Relaxed structures from a DFT study of these cases:
- the reaction Ni* + dmpe(g) → Ni(dmpe)* (dmpe = 1,2-bis(dimethylphosphino)ethane) at a top Ni atom (originally bonded to 5 Cl) on NiCl2(10-14)
- the reaction Ni(dmpe)* + 2 Cl* → Ni vacancy + NiCl2(dmpe)(g) (dmpe = 1,2-bis(dimethylphosphino)ethane) at a top Ni atom (originally bonded to 5 Cl) on NiCl2(10-14)
- the reaction Ni* + 2 Cl* → Ni vacancy + NiCl2(g) at a top Ni atom (originally bonded to 5 Cl) on NiCl2(10-14)
- the reaction Ni* + 2 Cl* + dmpe(g) → Ni vacancy + NiCl2(dmpe)(g) (dmpe = 1,2-bis(dimethylphosphino)ethane) at a top Ni atom (originally bonded to 5 Cl) on NiCl2(10-14)
- the etch reaction NiCl2(s) + dmpe(g) → NiCl2(dmpe)(g) (dmpe = 1,2-bis(dimethylphosphino)ethane) of bulk NiCl2 (R-3m)
- a top Ni atom (originally bonded to 5 Cl) carrying 1 dmpe (dmpe = 1,2-bis(dimethylphosphino)ethane) on NiCl2(10-14)

They can include metastable forms and reference structures, such as a clean host or a free molecule. Learned potentials proposed many of the starting structures, and made any amorphous part.

A slab (C6Cl48H16Ni24P2, net moment 48 μB), relaxed in r2SCAN+rVV10 with the first 18 atoms held:
96
Lattice="12.4831 0 0 -4.6805 11.5724 0 0 0 27.5" pbc="T T F"
Cl 9.55 1.821 6
Cl 6.689 3.749 6
Cl 3.828 5.678 6
Cl 0.968 7.607 6
Cl -1.893 9.536 6
Cl 7.73 11.464 6
Cl 4.924 1.132 6.312
Cl 2.064 3.06 6.312
Cl -0.797 4.989 6.312
Cl 8.825 6.918 6.312
Cl 5.965 8.847 6.312
Cl 3.104 10.775 6.312
Ni 7.295 1.563 6.384
Ni 4.435 3.492 6.384
Ni 1.574 5.42 6.384
Ni -1.287 7.349 6.384
Ni 8.336 9.278 6.384
Ni 5.475 11.207 6.384
Ni 4.86 1.043 8.715
Cl 7.224 1.46 8.701
Ni 1.994 2.965 8.728
Cl 4.357 3.381 8.699
Ni -0.856 4.888 8.729
Cl 1.5 5.308 8.701
Cl 6.407 6.434 8.744
Ni 8.766 6.824 8.709
Cl -1.358 7.234 8.698
Ni 5.908 8.768 8.714
Cl 8.264 9.172 8.699
Cl 0.704 10.286 8.744
Ni 3.053 10.697 8.716
Cl 5.407 11.107 8.704
Cl 2.506 0.64 8.761
Cl -0.352 2.564 8.79
Cl 9.279 4.49 8.755
Cl 3.556 8.363 8.754
Cl 4.826 0.973 11.101
Cl 1.975 2.907 11.116
Ni 9.237 4.434 11.142
Cl -0.895 4.849 11.12
Ni 6.369 6.379 11.125
Cl 8.712 6.775 11.085
Ni 3.518 8.306 11.136
Cl 5.859 8.701 11.107
Cl -1.676 9.795 11.13
Ni 0.666 10.226 11.125
Cl 3.007 10.626 11.11
Ni 2.458 0.572 11.153
Ni -0.388 2.498 11.208
Cl 6.855 4.044 11.156
Cl 4.006 5.962 11.178
Cl 1.163 7.876 11.181
Cl 0.124 0.18 11.287
Cl 9.751 2.132 11.319
Ni -1.748 9.68 13.424
Cl 2.507 0.453 13.549
Ni 6.783 3.954 13.455
Cl 9.12 4.512 13.526
Ni 3.941 5.867 13.489
Ni 1.106 7.788 13.492
Cl -0.326 2.479 13.597
Cl 6.29 6.312 13.563
Cl 3.465 8.224 13.569
Cl 0.619 10.13 13.557
Cl 8.489 9.333 13.692
Ni 0.079 0.069 13.779
Ni 9.738 2.142 13.829
Cl 7.384 1.8 13.885
Cl 4.534 3.687 13.915
Cl 1.696 5.606 13.942
Cl -1.138 7.51 13.936
Cl 5.537 11.417 13.877
H -0.547 4.095 15.914
H -2.017 5.049 15.909
P 9.948 2.702 16.073
P -4.483 11.446 16.084
H -2.393 10.256 16.233
H 7.89 3.93 16.303
H 7.522 9.109 16.317
C -1.529 4.193 16.375
H 6.039 10.056 16.352
H 2.523 0.415 16.508
C 7.066 10.015 16.714
C -2.805 11.138 16.727
H 0.212 2.13 16.924
H 7.7 2.268 16.858
C 8.367 3.129 16.87
H 10.055 0.579 17.193
C -0.343 1.231 17.205
C 10.633 1.502 17.285
H -1.422 4.373 17.447
H 7.083 9.992 17.806
H -2.829 10.959 17.804
H 8.53 3.468 17.895
H 0.014 0.945 18.2
H 10.406 1.919 18.272

A slab (C6Cl48H16Ni24P2, net moment 48 μB), relaxed in r2SCAN+rVV10 with the first 18 atoms held:
96
Lattice="12.4831 0 0 -4.6805 11.5724 0 0 0 27.5" pbc="T T F"
Cl 9.55 1.821 6
Cl 6.689 3.749 6
Cl 3.828 5.678 6
Cl 0.968 7.607 6
Cl -1.893 9.536 6
Cl 7.73 11.464 6
Cl 4.924 1.132 6.312
Cl 2.064 3.06 6.312
Cl -0.797 4.989 6.312
Cl 8.825 6.918 6.312
Cl 5.965 8.847 6.312
Cl 3.104 10.775 6.312
Ni 7.295 1.563 6.384
Ni 4.435 3.492 6.384
Ni 1.574 5.42 6.384
Ni -1.287 7.349 6.384
Ni 8.336 9.278 6.384
Ni 5.475 11.207 6.384
Ni 4.862 1.048 8.72
Cl 7.226 1.461 8.703
Ni 1.993 2.967 8.733
Cl 4.359 3.384 8.701
Cl 9.277 4.479 8.75
Ni -0.858 4.884 8.729
Cl 1.497 5.309 8.703
Cl 6.403 6.429 8.739
Ni 8.762 6.817 8.702
Cl -1.361 7.229 8.699
Cl 3.553 8.364 8.748
Ni 5.906 8.765 8.712
Cl 8.262 9.169 8.699
Cl 0.709 10.293 8.742
Ni 3.056 10.699 8.716
Cl 5.409 11.107 8.704
Cl 2.509 0.646 8.769
Cl -0.353 2.564 8.8
Cl 4.826 0.977 11.113
Cl 1.977 2.909 11.127
Ni 9.231 4.422 11.133
Cl -0.899 4.843 11.121
Ni 6.366 6.374 11.12
Cl 8.708 6.764 11.068
Ni 3.517 8.306 11.132
Cl 5.854 8.698 11.1
Cl -1.662 9.804 11.101
Ni 0.673 10.231 11.123
Cl 3.011 10.627 11.111
Ni 2.457 0.574 11.163
Ni -0.39 2.499 11.222
Cl 6.846 4.034 11.167
Cl 4.002 5.962 11.174
Cl 1.166 7.877 11.175
Cl 0.121 0.193 11.28
Cl 9.746 2.126 11.345
Ni -1.751 9.655 13.386
Ni 6.792 3.975 13.474
Cl 9.127 4.527 13.495
Ni 3.943 5.875 13.489
Ni 1.106 7.79 13.487
Cl 8.481 9.285 13.501
Cl 2.48 0.414 13.58
Cl -0.313 2.461 13.62
Cl 6.289 6.327 13.56
Cl 3.465 8.226 13.57
Cl 0.617 10.124 13.555
Ni 0.059 0 13.769
Ni 9.762 2.179 13.89
Cl 4.535 3.701 13.914
Cl 1.698 5.609 13.933
Cl -1.14 7.497 13.92
Cl 5.51 11.423 13.892
Cl 7.41 1.859 14.029
H -1.129 4.821 15.665
H 6.45 9.222 15.93
P 10.102 2.807 16.119
H 9.689 5.201 16.091
P 7.877 11.153 16.063
H 8.131 8.745 16.169
C 10.535 4.562 16.338
H -2.269 10.699 16.437
H -0.075 2.344 16.496
C 7.366 9.454 16.476
H 10.397 0.149 16.839
H 2.025 0.794 16.843
H 7.835 3.117 16.853
C -3.009 11.338 16.923
C 11.498 2.031 17.017
C 11.39 0.507 17.127
C 8.692 2.568 17.245
H 8.412 1.515 17.275
H -1.643 4.743 17.371
H 7.186 9.372 17.551
H -0.951 2.489 18.01
H -3.09 11.054 17.975
H 11.558 0.179 18.157
H 8.925 2.921 18.252

A slab (C6Cl48H16Ni24P2, net moment 48 μB), relaxed in r2SCAN+rVV10 with the first 18 atoms held:
96
Lattice="12.4831 0 0 -4.6805 11.5724 0 0 0 27.5" pbc="T T F"
Cl 9.55 1.821 6
Cl 6.689 3.749 6
Cl 3.828 5.678 6
Cl 0.968 7.607 6
Cl -1.893 9.536 6
Cl 7.73 11.464 6
Cl 4.924 1.132 6.312
Cl 2.064 3.06 6.312
Cl -0.797 4.989 6.312
Cl 8.825 6.918 6.312
Cl 5.965 8.847 6.312
Cl 3.104 10.775 6.312
Ni 7.295 1.563 6.384
Ni 4.435 3.492 6.384
Ni 1.574 5.42 6.384
Ni -1.287 7.349 6.384
Ni 8.336 9.278 6.384
Ni 5.475 11.207 6.384
Ni 4.868 1.05 8.709
Cl 7.224 1.464 8.701
Ni 1.989 2.964 8.726
Cl 4.357 3.381 8.7
Ni -0.862 4.888 8.747
Cl 1.499 5.307 8.705
Cl 6.406 6.439 8.742
Ni 8.771 6.819 8.721
Cl -1.356 7.238 8.703
Cl 3.554 8.369 8.742
Ni 5.912 8.771 8.704
Cl 8.266 9.173 8.698
Ni 3.057 10.706 8.708
Cl 5.408 11.109 8.7
Cl 2.519 0.63 8.757
Cl -0.347 2.567 8.784
Cl 9.28 4.501 8.782
Cl 0.704 10.289 8.751
Ni 2.48 0.574 11.137
Cl 4.834 0.976 11.105
Cl 1.967 2.881 11.109
Cl -0.891 4.837 11.149
Ni 6.372 6.39 11.118
Cl 8.707 6.78 11.094
Ni 3.514 8.309 11.108
Cl 5.854 8.716 11.095
Ni 0.672 10.233 11.121
Cl 3.012 10.633 11.107
Cl 0.14 0.113 11.208
Cl 9.752 2.121 11.234
Ni -0.439 2.481 11.208
Cl 6.827 4.061 11.165
Ni 9.236 4.394 11.208
Cl 3.995 5.971 11.171
Cl 1.155 7.887 11.168
Cl -1.671 9.797 11.19
Ni 0.153 0.052 13.517
Ni 6.794 4.062 13.469
Ni 3.941 5.906 13.484
Ni 1.103 7.779 13.472
Cl 3.453 8.248 13.54
Ni -1.7 9.709 13.499
Cl 2.525 0.48 13.576
Cl -0.279 2.329 13.574
Cl 9.042 4.532 13.565
Cl 6.269 6.4 13.551
Cl 0.661 10.144 13.578
Cl 7.166 1.81 13.833
Cl 1.697 5.616 13.94
Cl 4.545 3.761 13.978
Cl -1.119 7.524 13.952
Cl 8.573 9.433 13.969
Cl 5.784 11.047 14.13
Ni 9.096 1.138 14.75
H -1.075 4.26 15.429
H 5.696 0.171 15.869
H 2.73 9.415 15.932
H 0.122 1.724 16.132
H 9.89 4.702 16.207
P 10.279 2.318 16.301
C 10.768 4.064 16.288
P 8.015 0.09 16.5
H 4.382 9.491 16.538
C 6.268 0.532 16.724
C 3.369 9.861 16.694
H 11.666 0.375 16.783
C 11.802 1.456 16.819
H 6.158 1.616 16.752
H -1.173 4.286 17.211
H 5.882 0.091 17.646
H 8.365 2.826 17.67
H 3.009 9.572 17.684
H -0.405 1.765 17.829
C 9.241 2.186 17.818
C 8.819 0.731 18.027
H 9.695 0.106 18.224
H 9.789 2.574 18.681
H 8.141 0.62 18.878

A slab (C6Cl48H16Ni24P2, net moment 46 μB), relaxed in r2SCAN+rVV10 with the first 18 atoms held:
96
Lattice="12.4831 0 0 -4.6805 11.5724 0 0 0 27.5" pbc="T T F"
Cl 9.55 1.821 6
Cl 6.689 3.749 6
Cl 3.828 5.678 6
Cl 0.968 7.607 6
Cl -1.893 9.536 6
Cl 7.73 11.464 6
Cl 4.924 1.132 6.312
Cl 2.064 3.06 6.312
Cl -0.797 4.989 6.312
Cl 8.825 6.918 6.312
Cl 5.965 8.847 6.312
Cl 3.104 10.775 6.312
Ni 7.295 1.563 6.384
Ni 4.435 3.492 6.384
Ni 1.574 5.42 6.384
Ni -1.287 7.349 6.384
Ni 8.336 9.278 6.384
Ni 5.475 11.207 6.384
Ni 4.858 1.043 8.715
Cl 7.216 1.457 8.699
Ni 1.987 2.96 8.741
Cl 4.354 3.378 8.702
Cl 9.268 4.505 8.713
Ni -0.857 4.876 8.726
Cl 1.5 5.307 8.706
Cl 6.406 6.445 8.736
Ni 8.772 6.825 8.707
Cl -1.356 7.233 8.703
Cl 3.553 8.366 8.749
Ni 5.911 8.776 8.706
Cl 8.268 9.173 8.705
Ni 3.055 10.703 8.711
Cl 5.409 11.104 8.702
Cl 2.51 0.63 8.782
Cl -0.335 2.558 8.766
Cl 0.704 10.285 8.759
Cl 4.84 0.976 11.11
Cl 9.716 2.115 11.077
Cl 1.946 2.885 11.132
Cl 6.825 4.058 11.115
Ni 9.226 4.355 11.082
Cl -0.926 4.822 11.115
Ni 6.366 6.387 11.105
Cl 8.711 6.736 11.098
Ni 3.512 8.301 11.12
Cl 5.856 8.705 11.105
Ni 0.668 10.229 11.137
Cl 3.013 10.623 11.115
Ni 2.47 0.577 11.181
Ni -0.467 2.438 11.207
Cl 3.996 5.963 11.166
Cl 1.157 7.881 11.181
Cl -1.663 9.799 11.188
Cl 0.148 0.115 11.33
Ni 6.731 4.019 13.403
Cl -0.51 2.334 13.532
Ni 3.927 5.873 13.475
Ni 1.101 7.784 13.488
Ni -1.739 9.713 13.495
Cl 2.584 0.499 13.601
Cl 7.391 1.814 13.625
Cl 9.074 4.528 13.574
Cl 6.267 6.341 13.555
Cl 3.463 8.226 13.568
Cl 0.651 10.133 13.592
Ni 0.282 0.172 13.801
Cl 8.518 9.419 13.824
Cl 4.529 3.695 13.92
Cl 1.688 5.601 13.913
Cl -1.135 7.515 13.94
Ni 8.876 2.78 14.939
H 3.502 10.926 14.854
H -0.517 4.486 15.429
H 5.184 11 15.46
C 4.131 11.11 15.724
H 9.663 6.144 15.894
Cl 12.364 0.227 16.029
H 6.144 1.033 16.063
P 8.525 1.212 16.323
H -0.322 2.971 16.322
C -0.772 3.966 16.353
P 9.918 3.825 16.485
H 3.88 10.394 16.511
C 9.331 5.523 16.727
H 8.242 5.551 16.77
C 6.805 1.237 16.905
H -0.4 4.533 17.21
H 6.55 2.216 17.311
H 10.548 1.079 17.562
H 6.667 0.475 17.676
H 9.743 5.92 17.658
C 9.554 1.464 17.812
C 9.6 2.965 18.081
H 8.641 3.33 18.461
H 9.161 0.895 18.658
H 10.369 3.233 18.81

A slab (C6Cl48H16Ni24P2, net moment 46 μB), relaxed in r2SCAN+rVV10 with the first 18 atoms held:
96
Lattice="12.4831 0 0 -4.6805 11.5724 0 0 0 27.5" pbc="T T F"
Cl 9.55 1.821 6
Cl 6.689 3.749 6
Cl 3.828 5.678 6
Cl 0.968 7.607 6
Cl -1.893 9.536 6
Cl 7.73 11.464 6
Cl 4.924 1.132 6.312
Cl 2.064 3.06 6.312
Cl -0.797 4.989 6.312
Cl 8.825 6.918 6.312
Cl 5.965 8.847 6.312
Cl 3.104 10.775 6.312
Ni 7.295 1.563 6.384
Ni 4.435 3.492 6.384
Ni 1.574 5.42 6.384
Ni -1.287 7.349 6.384
Ni 8.336 9.278 6.384
Ni 5.475 11.207 6.384
Ni 4.857 1.044 8.712
Cl 7.216 1.457 8.698
Ni 1.986 2.96 8.741
Cl 4.353 3.379 8.702
Cl 9.269 4.504 8.717
Ni -0.858 4.874 8.731
Cl 1.497 5.307 8.707
Cl 6.407 6.444 8.736
Ni 8.771 6.823 8.711
Cl -1.358 7.231 8.703
Cl 3.554 8.365 8.745
Ni 5.912 8.775 8.707
Cl 8.268 9.17 8.704
Ni 3.055 10.702 8.709
Cl 5.409 11.104 8.7
Cl 2.51 0.631 8.779
Cl -0.337 2.559 8.77
Cl 0.705 10.285 8.752
Cl 4.84 0.977 11.105
Cl 9.714 2.113 11.084
Cl 1.942 2.885 11.134
Cl 6.824 4.059 11.111
Ni 9.224 4.354 11.09
Cl -0.93 4.818 11.125
Ni 6.365 6.387 11.106
Cl 8.711 6.731 11.105
Ni 3.513 8.302 11.117
Cl 5.854 8.705 11.105
Ni 0.669 10.231 11.13
Cl 3.014 10.623 11.111
Ni 2.469 0.577 11.176
Ni -0.468 2.434 11.213
Cl 3.995 5.965 11.164
Cl 1.16 7.883 11.174
Cl -1.66 9.801 11.178
Cl 0.147 0.114 11.324
Ni 6.712 4.012 13.398
Cl -0.517 2.31 13.545
Ni 3.922 5.875 13.471
Ni 1.098 7.787 13.481
Ni -1.742 9.714 13.482
Cl 2.591 0.499 13.594
Cl 7.337 1.794 13.582
Cl 9.052 4.492 13.601
Cl 6.262 6.335 13.556
Cl 3.46 8.229 13.568
Cl 0.652 10.132 13.587
Ni 0.29 0.158 13.803
Cl 8.514 9.413 13.805
Cl 4.51 3.693 13.915
Cl 1.684 5.607 13.906
Cl -1.138 7.52 13.915
H 3.815 10.9 14.818
Ni 8.826 2.703 14.92
H -1.007 5.083 15.218
H 5.33 11.109 15.742
H 6.089 0.547 15.791
H -0.17 3.644 15.817
C 4.239 11.119 15.799
Cl -0.034 0.207 16.045
C -0.903 4.409 16.068
P 8.353 1.179 16.315
P 9.998 3.633 16.44
H 8.806 5.72 16.401
H 3.898 10.368 16.515
C 6.581 0.988 16.657
H 6.125 1.958 16.854
H -0.576 4.979 16.942
C 8.995 4.966 17.167
H 11.17 1.826 17.411
H 6.452 0.34 17.526
H 8.036 4.581 17.518
C 10.329 2.429 17.771
C 9.093 1.557 17.96
H 9.53 5.428 18
H 9.324 0.626 18.483
H 8.323 2.079 18.535
H 10.63 2.938 18.69

A slab (C6Cl48H16Ni24P2, net moment 46 μB), relaxed in r2SCAN+rVV10 with the first 18 atoms held:
96
Lattice="12.4831 0 0 -4.6805 11.5724 0 0 0 27.5" pbc="T T F"
Cl 9.55 1.821 6
Cl 6.689 3.749 6
Cl 3.828 5.678 6
Cl 0.968 7.607 6
Cl -1.893 9.536 6
Cl 7.73 11.464 6
Cl 4.924 1.132 6.312
Cl 2.064 3.06 6.312
Cl -0.797 4.989 6.312
Cl 8.825 6.918 6.312
Cl 5.965 8.847 6.312
Cl 3.104 10.775 6.312
Ni 7.295 1.563 6.384
Ni 4.435 3.492 6.384
Ni 1.574 5.42 6.384
Ni -1.287 7.349 6.384
Ni 8.336 9.278 6.384
Ni 5.475 11.207 6.384
Ni 4.869 1.045 8.715
Cl 7.22 1.455 8.704
Ni 1.996 2.974 8.729
Cl 4.361 3.379 8.704
Cl 9.287 4.511 8.746
Ni -0.852 4.9 8.734
Cl 1.511 5.317 8.703
Cl 6.404 6.425 8.747
Ni 8.768 6.822 8.71
Cl -1.355 7.247 8.7
Ni 5.904 8.76 8.71
Cl 8.256 9.172 8.698
Ni 3.05 10.695 8.717
Cl 5.4 11.097 8.703
Cl 2.519 0.638 8.754
Cl -0.331 2.585 8.769
Cl 3.55 8.355 8.761
Cl 0.698 10.282 8.758
Cl 0.11 0.153 11.146
Ni 2.463 0.572 11.128
Cl 4.819 0.962 11.12
Cl 1.962 2.885 11.123
Cl -0.875 4.862 11.128
Ni 6.376 6.354 11.124
Cl 8.703 6.776 11.077
Ni 3.51 8.29 11.138
Cl 5.849 8.687 11.109
Ni 0.656 10.215 11.134
Cl 2.996 10.613 11.117
Cl 9.771 2.15 11.151
Ni -0.437 2.514 11.206
Cl 6.856 4.015 11.171
Ni 9.258 4.404 11.151
Cl 4.005 5.944 11.184
Cl 1.153 7.866 11.189
Cl -1.699 9.79 11.16
Ni 0.023 0.077 13.433
Ni 6.895 3.942 13.473
Cl 9.118 4.565 13.5
Ni 3.967 5.83 13.491
Ni 1.093 7.764 13.497
Ni -1.778 9.678 13.46
Cl 2.427 0.432 13.569
Cl -0.332 2.354 13.627
Cl 6.286 6.318 13.562
Cl 3.452 8.205 13.583
Cl 0.598 10.116 13.573
Cl 8.422 9.408 13.789
Cl 5.506 11.287 13.791
Cl 4.63 3.654 13.947
Cl 1.713 5.581 13.932
Cl 7.531 1.739 14.014
Cl -1.16 7.508 13.954
Ni 9.485 1.411 15.083
H 10.475 4.857 15.661
H 7.684 4.771 15.758
H 7.918 10.901 15.803
H 0.442 1.052 16.149
H 5.351 9.775 16.114
H 6.778 3.366 16.38
C 12.403 0.156 16.491
P 9.169 3.003 16.473
H -0.989 3.694 16.492
C 7.653 3.999 16.528
C 10.533 4.206 16.532
P 10.622 0.474 16.613
C 5.214 10.421 16.981
H 4.144 10.526 17.164
H 10.457 4.798 17.448
H 7.593 4.49 17.502
H -4.381 11.441 17.475
H 5.7 9.986 17.857
C 9.22 2.247 18.148
C 10.484 1.402 18.203
H 8.324 1.631 18.26
H 11.367 2.041 18.287
H 9.197 3.022 18.92
H 10.5 0.707 19.045

A slab (C6Cl48H16Ni24P2, net moment 48 μB), relaxed in r2SCAN+rVV10 with the first 18 atoms held:
96
Lattice="12.4831 0 0 -4.6805 11.5724 0 0 0 27.5" pbc="T T F"
Cl 9.55 1.821 6
Cl 6.689 3.749 6
Cl 3.828 5.678 6
Cl 0.968 7.607 6
Cl -1.893 9.536 6
Cl 7.73 11.464 6
Cl 4.924 1.132 6.312
Cl 2.064 3.06 6.312
Cl -0.797 4.989 6.312
Cl 8.825 6.918 6.312
Cl 5.965 8.847 6.312
Cl 3.104 10.775 6.312
Ni 7.295 1.563 6.384
Ni 4.435 3.492 6.384
Ni 1.574 5.42 6.384
Ni -1.287 7.349 6.384
Ni 8.336 9.278 6.384
Ni 5.475 11.207 6.384
Ni 4.86 1.041 8.708
Cl 7.225 1.456 8.7
Ni 1.993 2.969 8.729
Cl 4.356 3.382 8.699
Ni -0.858 4.89 8.729
Cl 1.499 5.311 8.702
Cl 6.411 6.439 8.745
Ni 8.768 6.826 8.715
Cl -1.36 7.236 8.7
Ni 5.912 8.771 8.716
Cl 8.267 9.173 8.702
Cl 0.704 10.281 8.742
Ni 3.054 10.694 8.714
Cl 5.409 11.108 8.704
Cl 2.504 0.642 8.756
Cl -0.35 2.565 8.792
Cl 9.277 4.493 8.761
Cl 3.56 8.362 8.754
Ni 2.466 0.579 11.14
Cl 4.833 0.971 11.084
Cl 1.97 2.915 11.122
Cl 6.848 4.047 11.126
Cl -0.906 4.85 11.12
Ni 6.369 6.38 11.125
Cl 8.714 6.767 11.101
Ni 3.52 8.303 11.136
Cl 5.862 8.701 11.11
Cl -1.681 9.798 11.146
Ni 0.665 10.223 11.124
Cl 3.008 10.622 11.107
Ni -0.398 2.505 11.209
Ni 9.231 4.42 11.152
Cl 4.004 5.958 11.177
Cl 1.163 7.876 11.174
Cl 0.139 0.193 11.313
Cl 9.745 2.109 11.283
Ni 6.765 3.934 13.42
Ni -1.741 9.691 13.447
Cl 2.577 0.492 13.524
Cl 9.1 4.417 13.546
Ni 3.943 5.87 13.49
Ni 1.1 7.779 13.485
Cl -0.438 2.542 13.603
Cl 6.295 6.296 13.555
Cl 3.462 8.22 13.569
Cl 0.63 10.122 13.56
Cl 7.283 1.722 13.682
Ni 0.146 0.171 13.82
Ni 9.652 2.021 13.772
Cl 4.525 3.685 13.928
Cl 1.699 5.6 13.935
Cl -1.144 7.508 13.907
Cl 8.517 9.433 13.85
Cl 5.635 11.331 13.865
H 1.197 2.881 15.925
H 2.601 1.831 15.989
P 0.575 0.533 16.073
P 9.421 2.057 16.074
H 7.556 3.575 16.228
H 7.412 0.776 16.326
H -2.233 10.608 16.315
H 4.144 11.299 16.317
C 1.609 1.996 16.41
H 9.084 4.419 16.511
C 8.429 0.665 16.702
C 8.526 3.507 16.723
H -3.733 9.837 16.825
H -0.954 2.88 16.897
C -3.162 10.764 16.866
H 6.338 11.435 17.15
C 10.887 2.044 17.188
C 11.674 0.73 17.266
H 1.695 2.167 17.486
H 8.422 0.655 17.794
H 8.365 3.413 17.8
H -2.924 11.017 17.901
H 10.501 2.282 18.184
H 12.128 0.651 18.26

A molecule (C6H16P2), relaxed in r2SCAN+rVV10:
24
C6H16P2
P -1.237 -1.22 -0.515
C -1.24 -2.598 -1.739
C -2.182 0.034 -1.475
C 0.49 -0.609 -0.819
C 0.771 0.788 -0.263
P 0.136 1.068 1.459
C 1.115 2.58 1.851
C 1.14 -0.181 2.365
H -0.936 -2.267 -2.737
H -0.56 -3.383 -1.406
H -2.24 -3.031 -1.8
H -3.209 -0.309 -1.6
H -1.747 0.212 -2.463
H -2.212 0.973 -0.92
H 0.698 -0.631 -1.895
H 1.161 -1.336 -0.352
H 0.292 1.542 -0.895
H 1.848 0.989 -0.289
H 0.968 2.851 2.897
H 2.185 2.439 1.669
H 0.762 3.412 1.24
H 0.741 -1.178 2.175
H 1.064 0.007 3.437
H 2.194 -0.151 2.076

A molecule (C6Cl2H16NiP2, net moment 2 μB), relaxed in r2SCAN+rVV10:
27
C6Cl2H16NiP2
Ni -0.859 1.629 0.002
Cl -1.886 1.921 -1.911
Cl -0.521 2.643 1.914
P -1.4 -0.439 0.627
C -2.494 -1.369 -0.486
C -2.066 -0.734 2.289
C 0.187 -1.374 0.597
C 1.026 -0.929 -0.605
P 1.152 0.908 -0.627
C 2.538 1.281 0.488
C 1.772 1.298 -2.287
H -2.101 -1.319 -1.501
H -3.472 -0.887 -0.498
H -2.599 -2.409 -0.172
H -1.441 -0.207 3.011
H -2.104 -1.799 2.526
H -3.07 -0.315 2.348
H 0.705 -1.138 1.532
H 0.005 -2.452 0.587
H 2.018 -1.389 -0.599
H 0.536 -1.218 -1.54
H 2.275 0.981 1.502
H 3.456 0.78 0.173
H 2.694 2.359 0.505
H 1.995 2.364 -2.34
H 0.985 1.085 -3.009
H 2.672 0.729 -2.526

A molecule (C6Cl2H16NiP2), relaxed in r2SCAN+rVV10:
27
C6Cl2H16NiP2
Ni -0.694 -0.973 1.172
Cl 0.087 -1.71 3.072
Cl -2.666 -1.904 1.28
P 1.112 0.069 0.985
C 1.628 1.16 2.338
C 2.558 -0.989 0.688
C 1.025 1.185 -0.484
C 0.182 0.496 -1.553
P -1.268 -0.289 -0.722
C -1.874 -1.492 -1.934
C -2.548 1 -0.695
H 2.523 1.717 2.053
H 0.823 1.854 2.573
H 1.824 0.548 3.216
H 2.646 -1.673 1.531
H 3.466 -0.389 0.592
H 2.411 -1.575 -0.219
H 2.023 1.452 -0.842
H 0.541 2.107 -0.149
H 0.748 -0.313 -2.025
H -0.133 1.179 -2.346
H -2.81 -1.908 -1.567
H -2.023 -1.011 -2.903
H -1.152 -2.302 -2.035
H -2.202 1.858 -0.118
H -3.425 0.584 -0.201
H -2.801 1.319 -1.708
